Relaxed structures from a DFT study of S on Ir's site at the 1/2⟨110⟩ edge dislocation in Ir (Fm-3m)

They can include metastable forms and reference structures, such as a clean host or a free molecule. Learned potentials proposed many of the starting structures, and made any amorphous part.

The defect in the dipole's cell (Ir743S), relaxed in PBEsol with the first 494 atoms held:
744
Lattice="42.242 0 0 0.0701 26.5451 2.3458 0 0 9.383" pbc="T T T"
Ir 2.668 1.22 0.73
Ir 16.853 1.278 0.72
Ir 5.489 1.352 0.706
Ir 8.315 1.439 0.677
Ir 11.181 1.449 0.669
Ir 14.026 1.4 0.69
Ir 28.224 7.383 0.734
Ir 30.926 7.353 0.733
Ir 33.63 7.372 0.733
Ir 36.332 7.435 0.734
Ir 25.526 7.457 0.736
Ir 39.026 7.532 0.736
Ir 22.84 7.565 0.741
Ir 41.702 7.654 0.747
Ir 39.303 0.955 0.769
Ir 42.103 1.085 0.75
Ir 20.177 7.7 0.76
Ir 2.107 7.796 0.775
Ir 17.555 7.863 0.803
Ir 4.707 7.96 0.83
Ir 7.276 8.044 0.896
Ir 9.841 8.022 0.949
Ir 12.414 8.031 0.931
Ir 14.977 8.009 0.867
Ir 6.8 3.602 1.431
Ir 9.733 3.622 1.377
Ir 12.665 3.618 1.392
Ir 37.836 3.08 1.538
Ir 40.616 3.198 1.523
Ir 1.162 3.329 1.503
Ir 18.383 3.382 1.49
Ir 3.962 3.468 1.474
Ir 15.565 3.534 1.456
Ir 26.924 9.634 1.507
Ir 29.598 9.582 1.502
Ir 32.273 9.576 1.502
Ir 34.949 9.616 1.505
Ir 24.257 9.728 1.515
Ir 37.622 9.698 1.511
Ir 40.283 9.813 1.522
Ir 0.686 9.95 1.541
Ir 21.604 9.854 1.529
Ir 40.096 16.521 1.542
Ir 18.97 10.005 1.554
Ir 3.313 10.1 1.57
Ir 5.931 10.223 1.606
Ir 13.737 10.248 1.623
Ir 16.351 10.158 1.589
Ir 8.541 10.271 1.633
Ir 11.137 10.272 1.638
Ir 0.492 16.664 1.564
Ir 3.149 16.787 1.577
Ir 16.514 16.827 1.579
Ir 5.818 16.881 1.584
Ir 8.494 16.936 1.588
Ir 11.169 16.945 1.59
Ir 13.844 16.908 1.586
Ir 8.284 5.759 2.011
Ir 11.192 5.761 1.983
Ir 14.15 5.728 2.069
Ir 17.116 5.632 2.23
Ir 5.264 5.703 2.182
Ir 33.652 5.159 2.313
Ir 36.393 5.227 2.308
Ir 39.138 5.327 2.3
Ir 22.684 5.359 2.296
Ir 41.892 5.447 2.288
Ir 19.923 5.49 2.277
Ir 2.424 5.579 2.26
Ir 33.597 11.81 2.27
Ir 36.253 11.873 2.282
Ir 38.904 11.98 2.296
Ir 41.544 12.115 2.315
Ir 20.355 12.164 2.323
Ir 1.937 12.261 2.339
Ir 38.68 18.671 2.3
Ir 41.312 18.822 2.337
Ir 40.864 25.39 2.347
Ir 1.424 25.523 2.329
Ir 4.221 25.648 2.309
Ir 7.017 25.749 2.291
Ir 15.44 25.696 2.301
Ir 9.823 25.798 2.282
Ir 12.638 25.779 2.285
Ir 17.726 12.317 2.352
Ir 4.569 12.395 2.368
Ir 15.094 12.433 2.383
Ir 7.204 12.476 2.398
Ir 9.835 12.503 2.415
Ir 12.462 12.49 2.409
Ir 1.739 18.95 2.353
Ir 4.428 19.056 2.357
Ir 7.128 19.131 2.358
Ir 15.235 19.091 2.356
Ir 9.832 19.166 2.358
Ir 12.534 19.152 2.358
Ir 6.901 1.404 3.036
Ir 12.611 1.437 3.022
Ir 9.741 1.451 3.015
Ir 37.904 0.892 3.124
Ir 40.702 1.019 3.105
Ir 1.263 1.153 3.086
Ir 18.266 1.205 3.077
Ir 4.078 1.289 3.065
Ir 15.44 1.345 3.052
Ir 26.874 7.415 3.08
Ir 29.575 7.362 3.079
Ir 32.278 7.357 3.079
Ir 34.981 7.399 3.079
Ir 24.181 7.507 3.083
Ir 37.68 7.48 3.08
Ir 21.505 7.63 3.094
Ir 40.367 7.59 3.086
Ir 0.788 7.722 3.104
Ir 18.86 7.777 3.123
Ir 3.413 7.877 3.145
Ir 37.529 14.145 3.074
Ir 40.161 14.284 3.102
Ir 0.554 14.429 3.126
Ir 19.109 14.479 3.132
Ir 3.196 14.561 3.144
Ir 16.465 14.604 3.149
Ir 0.226 21.094 3.146
Ir 2.979 21.211 3.135
Ir 5.723 21.307 3.128
Ir 13.938 21.339 3.125
Ir 16.682 21.254 3.132
Ir 8.463 21.368 3.123
Ir 11.2 21.38 3.123
Ir 16.264 7.949 3.179
Ir 5.994 8.019 3.209
Ir 13.695 8.034 3.247
Ir 5.849 14.661 3.157
Ir 8.505 14.715 3.168
Ir 11.159 14.723 3.171
Ir 13.813 14.687 3.163
Ir 39.701 20.963 3.17
Ir 8.557 8.041 3.273
Ir 11.129 8.018 3.297
Ir 8.262 3.624 3.741
Ir 11.193 3.619 3.722
Ir 19.783 3.308 3.849
Ir 2.56 3.398 3.836
Ir 5.374 3.54 3.803
Ir 16.979 3.456 3.82
Ir 14.134 3.597 3.773
Ir 28.261 9.602 3.85
Ir 30.936 9.573 3.847
Ir 33.611 9.59 3.849
Ir 36.449 3.028 3.89
Ir 39.225 3.137 3.877
Ir 42.009 3.262 3.859
Ir 25.59 9.676 3.856
Ir 36.286 9.652 3.853
Ir 22.928 9.787 3.867
Ir 38.954 9.752 3.861
Ir 20.285 9.927 3.886
Ir 41.608 9.879 3.876
Ir 2.001 10.024 3.9
Ir 17.659 10.085 3.916
Ir 4.623 10.17 3.934
Ir 38.783 16.446 3.872
Ir 41.413 16.594 3.9
Ir 1.818 16.728 3.917
Ir 4.482 16.838 3.927
Ir 17.845 16.773 3.92
Ir 7.156 16.914 3.933
Ir 9.832 16.946 3.935
Ir 12.507 16.933 3.934
Ir 15.18 16.873 3.929
Ir 40.962 23.214 3.93
Ir 1.507 23.342 3.911
Ir 4.286 23.459 3.897
Ir 7.058 23.548 3.886
Ir 15.374 23.501 3.892
Ir 9.83 23.593 3.882
Ir 12.601 23.575 3.884
Ir 15.043 10.213 3.953
Ir 7.238 10.257 3.968
Ir 9.84 10.274 3.984
Ir 12.435 10.265 3.979
Ir 9.744 5.763 4.33
Ir 6.777 5.737 4.43
Ir 12.648 5.752 4.35
Ir 15.676 5.691 4.517
Ir 24.061 5.301 4.647
Ir 37.765 5.274 4.65
Ir 21.305 5.423 4.634
Ir 40.514 5.385 4.641
Ir 1.031 5.513 4.623
Ir 3.833 5.646 4.58
Ir 18.526 5.561 4.604
Ir 34.925 11.836 4.621
Ir 37.58 11.921 4.634
Ir 5.619 25.703 4.646
Ir 14.04 25.745 4.637
Ir 8.418 25.781 4.63
Ir 11.232 25.798 4.628
Ir 32.284 5.142 4.66
Ir 35.022 5.188 4.657
Ir 40.225 12.045 4.651
Ir 21.671 12.089 4.657
Ir 0.62 12.187 4.672
Ir 19.04 12.241 4.683
Ir 3.253 12.332 4.699
Ir 5.886 12.443 4.729
Ir 16.41 12.382 4.713
Ir 13.778 12.468 4.744
Ir 39.99 18.75 4.668
Ir 0.401 18.888 4.692
Ir 3.081 19.006 4.701
Ir 16.582 19.046 4.701
Ir 5.777 19.098 4.703
Ir 13.885 19.127 4.703
Ir 8.48 19.154 4.704
Ir 11.183 19.165 4.704
Ir 39.46 25.323 4.703
Ir 42.266 25.457 4.684
Ir 2.823 25.587 4.665
Ir 16.84 25.638 4.656
Ir 8.52 12.495 4.755
Ir 11.148 12.501 4.761
Ir 42.103 1.085 5.442
Ir 2.668 1.22 5.422
Ir 16.853 1.279 5.411
Ir 5.489 1.353 5.398
Ir 8.315 1.439 5.369
Ir 11.181 1.449 5.36
Ir 14.027 1.4 5.381
Ir 28.224 7.383 5.425
Ir 30.926 7.353 5.424
Ir 33.63 7.372 5.425
Ir 36.332 7.435 5.425
Ir 25.526 7.457 5.427
Ir 39.026 7.532 5.428
Ir 22.84 7.565 5.433
Ir 41.702 7.653 5.439
Ir 36.212 14.091 5.404
Ir 38.845 14.211 5.434
Ir 39.303 0.955 5.46
Ir 20.177 7.7 5.451
Ir 2.107 7.796 5.467
Ir 17.555 7.863 5.494
Ir 4.706 7.96 5.521
Ir 41.478 14.357 5.46
Ir 1.874 14.498 5.481
Ir 17.789 14.546 5.487
Ir 4.521 14.617 5.497
Ir 7.177 14.694 5.509
Ir 9.832 14.725 5.517
Ir 12.485 14.711 5.514
Ir 15.139 14.652 5.502
Ir 41.089 21.03 5.501
Ir 1.604 21.155 5.486
Ir 4.352 21.263 5.477
Ir 7.094 21.343 5.471
Ir 15.309 21.3 5.474
Ir 9.832 21.38 5.468
Ir 12.568 21.366 5.469
Ir 7.276 8.044 5.588
Ir 9.841 8.022 5.641
Ir 12.414 8.031 5.622
Ir 14.977 8.009 5.559
Ir 15.564 3.534 6.148
Ir 6.8 3.602 6.122
Ir 9.733 3.622 6.068
Ir 12.665 3.618 6.084
Ir 37.836 3.08 6.229
Ir 40.616 3.198 6.214
Ir 1.162 3.329 6.194
Ir 18.384 3.381 6.181
Ir 3.962 3.468 6.166
Ir 26.924 9.634 6.198
Ir 29.598 9.582 6.194
Ir 32.273 9.576 6.193
Ir 34.949 9.616 6.197
Ir 24.257 9.728 6.206
Ir 37.622 9.698 6.203
Ir 40.283 9.813 6.213
Ir 0.686 9.95 6.232
Ir 21.604 9.854 6.221
Ir 18.97 10.005 6.245
Ir 40.096 16.521 6.234
Ir 2.897 23.403 6.249
Ir 16.763 23.449 6.244
Ir 5.673 23.508 6.236
Ir 13.988 23.544 6.232
Ir 8.444 23.577 6.229
Ir 11.215 23.592 6.228
Ir 3.313 10.1 6.262
Ir 5.931 10.223 6.298
Ir 13.737 10.248 6.314
Ir 16.351 10.158 6.28
Ir 8.541 10.271 6.324
Ir 11.137 10.272 6.33
Ir 0.492 16.664 6.256
Ir 3.149 16.787 6.269
Ir 16.514 16.827 6.271
Ir 5.818 16.881 6.276
Ir 8.494 16.936 6.28
Ir 11.169 16.945 6.281
Ir 13.844 16.908 6.277
Ir 39.565 23.145 6.288
Ir 0.115 23.28 6.266
Ir 8.284 5.759 6.702
Ir 11.192 5.761 6.675
Ir 14.15 5.728 6.76
Ir 17.116 5.632 6.922
Ir 5.264 5.703 6.873
Ir 33.652 5.159 7.005
Ir 36.393 5.227 7
Ir 39.138 5.327 6.992
Ir 22.684 5.359 6.987
Ir 41.892 5.447 6.98
Ir 19.923 5.49 6.968
Ir 2.424 5.579 6.952
Ir 33.597 11.81 6.962
Ir 36.253 11.873 6.973
Ir 38.904 11.98 6.988
Ir 41.544 12.115 7.006
Ir 20.355 12.164 7.015
Ir 1.936 12.261 7.031
Ir 17.726 12.317 7.043
Ir 38.68 18.671 6.992
Ir 41.312 18.822 7.029
Ir 1.739 18.95 7.044
Ir 4.428 19.056 7.048
Ir 7.128 19.131 7.049
Ir 15.235 19.091 7.048
Ir 9.832 19.166 7.05
Ir 12.534 19.152 7.049
Ir 40.864 25.39 7.039
Ir 1.424 25.523 7.02
Ir 4.221 25.648 7.001
Ir 7.017 25.749 6.983
Ir 15.441 25.696 6.992
Ir 9.823 25.798 6.973
Ir 12.638 25.779 6.977
Ir 4.569 12.395 7.059
Ir 15.094 12.433 7.075
Ir 7.204 12.476 7.089
Ir 9.835 12.503 7.106
Ir 12.462 12.49 7.101
Ir 15.44 1.345 7.743
Ir 6.901 1.405 7.728
Ir 12.611 1.437 7.714
Ir 9.741 1.451 7.706
Ir 37.904 0.892 7.816
Ir 40.702 1.019 7.797
Ir 1.264 1.153 7.778
Ir 18.266 1.205 7.769
Ir 4.078 1.289 7.756
Ir 26.874 7.415 7.772
Ir 29.575 7.362 7.77
Ir 32.278 7.357 7.77
Ir 34.981 7.399 7.771
Ir 24.181 7.507 7.775
Ir 37.68 7.48 7.772
Ir 21.505 7.63 7.786
Ir 40.367 7.59 7.777
Ir 0.788 7.722 7.796
Ir 18.86 7.777 7.815
Ir 3.413 7.877 7.837
Ir 37.529 14.145 7.766
Ir 40.161 14.284 7.794
Ir 0.554 14.429 7.817
Ir 19.109 14.479 7.824
Ir 3.196 14.561 7.835
Ir 16.465 14.604 7.841
Ir 5.849 14.661 7.849
Ir 0.226 21.094 7.838
Ir 2.979 21.211 7.827
Ir 5.723 21.307 7.819
Ir 13.938 21.339 7.817
Ir 16.682 21.254 7.824
Ir 8.463 21.368 7.815
Ir 11.2 21.38 7.814
Ir 16.264 7.949 7.87
Ir 5.994 8.019 7.9
Ir 13.695 8.034 7.938
Ir 8.505 14.715 7.86
Ir 11.159 14.723 7.863
Ir 13.813 14.687 7.855
Ir 39.701 20.963 7.862
Ir 8.558 8.041 7.964
Ir 11.129 8.018 7.988
Ir 8.262 3.625 8.433
Ir 11.194 3.619 8.413
Ir 19.783 3.308 8.541
Ir 2.56 3.398 8.527
Ir 5.374 3.54 8.494
Ir 16.979 3.456 8.511
Ir 14.134 3.597 8.465
Ir 28.261 9.602 8.542
Ir 30.935 9.573 8.539
Ir 33.611 9.59 8.54
Ir 25.59 9.676 8.547
Ir 36.286 9.652 8.545
Ir 36.449 3.028 8.582
Ir 39.225 3.137 8.568
Ir 42.009 3.262 8.551
Ir 22.928 9.787 8.558
Ir 38.954 9.752 8.553
Ir 20.285 9.927 8.577
Ir 41.608 9.879 8.567
Ir 2.001 10.024 8.591
Ir 17.659 10.085 8.608
Ir 4.623 10.17 8.625
Ir 15.043 10.213 8.644
Ir 38.783 16.446 8.564
Ir 41.413 16.594 8.592
Ir 1.818 16.728 8.609
Ir 4.482 16.838 8.619
Ir 17.845 16.773 8.612
Ir 7.156 16.914 8.624
Ir 9.832 16.946 8.627
Ir 12.507 16.933 8.625
Ir 15.18 16.873 8.62
Ir 40.962 23.214 8.622
Ir 1.507 23.342 8.603
Ir 4.286 23.459 8.588
Ir 7.058 23.548 8.577
Ir 15.374 23.501 8.583
Ir 9.83 23.593 8.574
Ir 12.601 23.575 8.575
Ir 7.238 10.257 8.659
Ir 9.84 10.274 8.675
Ir 12.435 10.265 8.671
Ir 9.744 5.764 9.022
Ir 12.648 5.752 9.041
Ir 6.776 5.737 9.122
Ir 15.676 5.691 9.209
Ir 35.022 5.188 9.348
Ir 24.061 5.301 9.339
Ir 37.765 5.274 9.342
Ir 21.305 5.423 9.326
Ir 40.515 5.385 9.332
Ir 1.031 5.513 9.315
Ir 3.833 5.646 9.271
Ir 18.526 5.561 9.295
Ir 34.925 11.836 9.313
Ir 37.58 11.921 9.326
Ir 40.225 12.045 9.342
Ir 21.671 12.089 9.349
Ir 16.84 25.638 9.348
Ir 5.619 25.703 9.337
Ir 14.04 25.745 9.329
Ir 8.418 25.781 9.322
Ir 11.232 25.798 9.319
Ir 32.284 5.142 9.352
Ir 0.62 12.187 9.363
Ir 19.04 12.241 9.374
Ir 3.253 12.332 9.39
Ir 5.886 12.443 9.421
Ir 16.41 12.382 9.404
Ir 8.52 12.495 9.446
Ir 13.777 12.468 9.436
Ir 39.99 18.75 9.36
Ir 0.401 18.888 9.384
Ir 3.081 19.006 9.393
Ir 16.582 19.046 9.392
Ir 5.777 19.098 9.395
Ir 13.885 19.127 9.395
Ir 8.48 19.154 9.395
Ir 11.183 19.165 9.395
Ir 39.46 25.323 9.395
Ir 42.266 25.457 9.375
Ir 2.823 25.587 9.356
Ir 11.148 12.501 9.452
Ir 36.212 14.091 10.096
Ir 38.845 14.211 10.126
Ir 41.478 14.357 10.152
Ir 1.874 14.498 10.172
Ir 17.789 14.546 10.179
Ir 4.521 14.617 10.188
Ir 7.177 14.694 10.201
Ir 9.832 14.725 10.209
Ir 12.485 14.711 10.206
Ir 15.139 14.652 10.194
Ir 41.089 21.03 10.192
Ir 1.604 21.155 10.178
Ir 4.352 21.263 10.168
Ir 7.094 21.343 10.162
Ir 15.309 21.3 10.166
Ir 9.832 21.38 10.16
Ir 12.568 21.366 10.161
Ir 2.897 23.403 10.941
Ir 16.763 23.449 10.936
Ir 5.673 23.508 10.928
Ir 13.988 23.544 10.924
Ir 8.444 23.577 10.92
Ir 11.215 23.592 10.92
Ir 39.565 23.145 10.979
Ir 0.115 23.28 10.957
Ir 22.483 0.994 0.747
Ir 19.671 1.139 0.738
Ir 28.1 0.699 0.777
Ir 30.9 0.682 0.796
Ir 25.303 0.831 0.755
Ir 33.73 0.764 0.8
Ir 36.519 0.849 0.788
Ir 29.52 2.909 1.542
Ir 32.283 2.92 1.546
Ir 26.757 2.976 1.531
Ir 35.067 2.994 1.549
Ir 23.978 3.101 1.521
Ir 21.184 3.24 1.509
Ir 32.244 16.232 1.474
Ir 27.046 16.305 1.497
Ir 29.642 16.252 1.477
Ir 34.853 16.266 1.489
Ir 24.43 16.418 1.522
Ir 37.47 16.375 1.514
Ir 21.807 16.565 1.549
Ir 19.169 16.707 1.567
Ir 33.517 18.446 2.215
Ir 28.386 18.526 2.244
Ir 30.941 18.474 2.18
Ir 30.913 5.13 2.312
Ir 25.441 5.238 2.301
Ir 28.18 5.158 2.308
Ir 28.285 11.822 2.276
Ir 30.94 11.792 2.269
Ir 25.635 11.903 2.288
Ir 22.99 12.018 2.303
Ir 36.085 18.521 2.261
Ir 25.842 18.573 2.276
Ir 23.232 18.722 2.317
Ir 20.589 18.863 2.339
Ir 26.705 25.107 2.337
Ir 23.84 25.292 2.335
Ir 21.031 25.443 2.326
Ir 18.234 25.578 2.317
Ir 17.922 18.991 2.351
Ir 29.536 24.967 2.381
Ir 32.456 25.085 2.419
Ir 35.273 25.161 2.396
Ir 38.07 25.265 2.369
Ir 29.63 14.017 3.037
Ir 32.259 14.011 3.036
Ir 29.501 0.679 3.127
Ir 32.324 0.729 3.149
Ir 26.705 0.759 3.107
Ir 35.124 0.804 3.142
Ir 23.894 0.914 3.094
Ir 21.077 1.068 3.089
Ir 34.894 14.048 3.052
Ir 27.003 14.081 3.06
Ir 24.37 14.188 3.086
Ir 21.74 14.329 3.11
Ir 24.834 20.841 3.129
Ir 22.108 21.005 3.129
Ir 19.406 21.14 3.13
Ir 36.907 20.842 3.224
S 28.206 21.433 3.192
Ir 34.063 20.766 3.353
Ir 31.258 20.706 3.452
Ir 30.941 16.233 3.815
Ir 33.547 16.237 3.825
Ir 28.354 16.284 3.83
Ir 36.161 16.313 3.847
Ir 28.14 2.937 3.882
Ir 30.901 2.906 3.891
Ir 25.372 3.032 3.871
Ir 33.679 2.957 3.896
Ir 22.583 3.168 3.861
Ir 25.741 16.347 3.854
Ir 23.122 16.491 3.883
Ir 20.492 16.639 3.904
Ir 26.452 22.869 3.931
Ir 23.671 23.119 3.908
Ir 20.911 23.268 3.905
Ir 18.142 23.393 3.9
Ir 32.583 22.905 4.04
Ir 35.398 22.972 3.996
Ir 38.187 23.082 3.954
Ir 29.77 22.778 4.145
Ir 32.236 18.434 4.544
Ir 29.674 18.552 4.537
Ir 26.81 5.194 4.65
Ir 29.613 11.802 4.617
Ir 32.267 11.794 4.618
Ir 26.96 11.854 4.628
Ir 24.311 11.956 4.641
Ir 27.112 18.487 4.594
Ir 34.799 18.473 4.58
Ir 37.375 18.592 4.629
Ir 24.548 18.653 4.638
Ir 29.546 5.135 4.657
Ir 21.916 18.794 4.676
Ir 19.259 18.93 4.693
Ir 28.134 24.998 4.706
Ir 25.265 25.196 4.679
Ir 36.671 25.208 4.729
Ir 22.432 25.373 4.677
Ir 19.633 25.512 4.668
Ir 31.026 25.043 4.763
Ir 33.868 25.122 4.754
Ir 25.298 0.836 5.447
Ir 22.483 0.994 5.438
Ir 19.67 1.139 5.429
Ir 28.316 14.043 5.388
Ir 30.943 14.012 5.379
Ir 33.576 14.021 5.389
Ir 25.686 14.122 5.417
Ir 23.055 14.259 5.445
Ir 28.098 0.714 5.457
Ir 30.902 0.687 5.486
Ir 33.731 0.766 5.493
Ir 36.519 0.849 5.48
Ir 20.424 14.403 5.466
Ir 26.215 20.727 5.536
Ir 23.494 20.94 5.48
Ir 38.316 20.898 5.533
Ir 20.768 21.076 5.475
Ir 18.036 21.199 5.476
Ir 35.48 20.794 5.632
Ir 32.589 20.736 5.767
Ir 29.699 20.742 5.948
Ir 29.52 2.909 6.236
Ir 32.285 2.922 6.238
Ir 26.758 2.977 6.223
Ir 35.067 2.995 6.241
Ir 23.978 3.101 6.212
Ir 21.185 3.238 6.2
Ir 32.243 16.228 6.164
Ir 27.05 16.298 6.188
Ir 29.644 16.253 6.168
Ir 34.853 16.265 6.181
Ir 24.432 16.414 6.216
Ir 37.47 16.375 6.206
Ir 21.808 16.563 6.24
Ir 25.092 23.03 6.25
Ir 19.525 23.331 6.248
Ir 19.17 16.708 6.259
Ir 27.922 22.757 6.284
Ir 36.788 23.022 6.319
Ir 22.298 23.198 6.253
Ir 31.169 22.881 6.428
Ir 33.981 22.926 6.368
Ir 33.519 18.446 6.905
Ir 28.387 18.539 6.894
Ir 30.956 18.465 6.879
Ir 30.912 5.13 7.003
Ir 25.44 5.239 6.993
Ir 28.179 5.158 7
Ir 28.285 11.823 6.968
Ir 30.939 11.791 6.962
Ir 25.635 11.902 6.98
Ir 22.99 12.018 6.994
Ir 25.826 18.546 6.965
Ir 36.086 18.52 6.952
Ir 23.228 18.718 7.007
Ir 20.588 18.863 7.03
Ir 17.921 18.991 7.043
Ir 26.703 25.099 7.025
Ir 23.841 25.294 7.026
Ir 21.031 25.444 7.017
Ir 18.235 25.577 7.008
Ir 29.533 24.977 7.065
Ir 32.465 25.091 7.112
Ir 35.27 25.159 7.086
Ir 38.07 25.264 7.061
Ir 29.63 14.021 7.725
Ir 32.258 14.008 7.729
Ir 34.893 14.048 7.744
Ir 27.001 14.086 7.745
Ir 29.499 0.682 7.823
Ir 32.32 0.727 7.84
Ir 26.702 0.764 7.801
Ir 35.123 0.804 7.833
Ir 23.89 0.917 7.788
Ir 21.078 1.067 7.78
Ir 24.369 14.186 7.779
Ir 21.739 14.327 7.801
Ir 24.835 20.849 7.806
Ir 22.118 21.005 7.821
Ir 19.408 21.141 7.821
Ir 36.905 20.841 7.915
Ir 34.031 20.767 8.048
Ir 31.192 20.726 8.172
Ir 28.103 20.796 8.213
Ir 30.942 16.233 8.509
Ir 33.548 16.237 8.515
Ir 28.354 16.268 8.521
Ir 36.162 16.312 8.538
Ir 28.139 2.936 8.577
Ir 30.902 2.909 8.583
Ir 25.37 3.035 8.563
Ir 33.678 2.958 8.588
Ir 22.582 3.171 8.553
Ir 25.742 16.345 8.553
Ir 23.121 16.49 8.574
Ir 20.493 16.64 8.597
Ir 26.442 22.9 8.573
Ir 23.682 23.125 8.602
Ir 38.185 23.082 8.647
Ir 20.913 23.268 8.597
Ir 18.14 23.393 8.591
Ir 32.559 22.909 8.744
Ir 35.391 22.97 8.686
Ir 29.708 22.842 8.781
Ir 32.239 18.432 9.239
Ir 29.671 18.532 9.225
Ir 29.546 5.136 9.349
Ir 26.81 5.193 9.342
Ir 29.613 11.803 9.309
Ir 32.266 11.795 9.309
Ir 26.959 11.855 9.319
Ir 24.311 11.957 9.332
Ir 27.121 18.494 9.285
Ir 34.8 18.472 9.27
Ir 24.544 18.649 9.337
Ir 37.376 18.592 9.321
Ir 21.914 18.794 9.367
Ir 19.258 18.93 9.384
Ir 28.13 25.045 9.369
Ir 31.015 25.052 9.45
Ir 33.866 25.121 9.446
Ir 25.268 25.198 9.37
Ir 36.67 25.208 9.418
Ir 22.433 25.372 9.368
Ir 19.633 25.511 9.359
Ir 28.314 14.042 10.082
Ir 30.939 14.024 10.075
Ir 33.574 14.021 10.08
Ir 25.686 14.126 10.113
Ir 23.054 14.258 10.136
Ir 26.169 20.752 10.134
Ir 20.424 14.403 10.158
Ir 23.488 20.937 10.169
Ir 38.314 20.898 10.225
Ir 20.763 21.074 10.165
Ir 18.034 21.199 10.167
Ir 35.48 20.795 10.318
Ir 32.621 20.739 10.441
Ir 29.677 20.771 10.543
Ir 27.869 22.823 10.819
Ir 22.294 23.195 10.944
Ir 19.522 23.331 10.938
Ir 25.077 23.028 10.958
Ir 36.787 23.023 11.009
Ir 31.168 22.87 11.108
Ir 33.993 22.931 11.058
